Sc2Nb2BiAs (Cmcm)

This crystal was modelled from ScZrBi (I4/mmm; itself a constructed crystal) by replacing Zr by Nb, then replacing 50% of the Bi by As in an ordered pattern.

Method
The geometry is from r2SCAN (VASP, 450 eV cutoff) under symmetry constraints. Values from PBEsol (VASP) and the machine-learned potential SevenNet-l3i5 follow a separate relaxation.

Computing times, on virtual CPUs of a shared Intel Xeon server
Method | k-points | One run
r2SCAN (VASP) | 5×5×5 | not given
r2SCAN (GPAW) | 5×5×5 | 28 min on 8 CPUs
PBEsol (VASP) | 5×5×5 | not given
r2SCAN+rVV10 (VASP) | 5×5×5 | not given
r2SCAN-L (VASP) | 5×5×5 | not given
SevenNet-l3i5 | n/a | under 1 s on 1 CPU
One run is the wall time to compute the 12-atom cell from scratch, at fixed geometry with those k-points, plus any analysis of its bands, orbitals and charges, which differs between methods.

The density of states is a broadened average over interpolated bands, and can be 20% or more from the value at the Fermi level itself.

Properties
Method | Formation energy (eV/atom) | Volume per atom (Å³) | Bulk modulus (GPa) | Density of states within 0.4 eV of E_F (states/eV per atom)
r2SCAN | −0.654 | 20.42 | n/a | 0.66
PBEsol | −0.603 | 19.80 | n/a | 0.70
SevenNet-l3i5 | −0.538 | 20.96 | 94 | n/a

It has no band gap in r2SCAN, and the states at the Fermi level are mainly Sc d and Nb d.

Stability
At 0 K, SevenNet-l3i5 finds it unstable, with imaginary vibration at the zone centre (down to 66i cm⁻¹). Its r2SCAN energy of mixing from ScNbBi and ScNbAs in the I4/mmm structure is +58 meV/atom.

Structure
The crystal is orthorhombic (Cmcm). Its primitive cell in JSON:
{"lattice_angstrom": [[5.7102, 0.0, 0.0], [0.0, 0.0, -5.6934], [0.0, 7.5361, -2.8467]], "species": ["Sc", "Sc", "Sc", "Sc", "Nb", "Nb", "Nb", "Nb", "Bi", "Bi", "As", "As"], "fractional": [[0.0, 0.8373, 0.3254], [0.5, 0.3248, 0.3503], [0.5, 0.6627, 0.6746], [0.0, 0.1752, 0.6497], [0.75, 0.25, 0.0], [0.25, 0.75, 0.0], [0.25, 0.25, 0.0], [0.75, 0.75, 0.0], [0.0, 0.6448, 0.7104], [0.5, 0.8552, 0.2896], [0.5, 0.1324, 0.7352], [0.0, 0.3676, 0.2648]]}